Relaxed crystal structures

Ti3Te2 (I4/mmm), relaxed in PBEsol:
{"group": "I4/mmm", "cell": {"a": 3.482, "c": 17.353}, "sites": [["Ti", "2a", 0, 0, 0], ["Ti", "4e", 0.5, 0.5, 0.0874], ["Te", "4e", 0, 0, 0.1625]]}
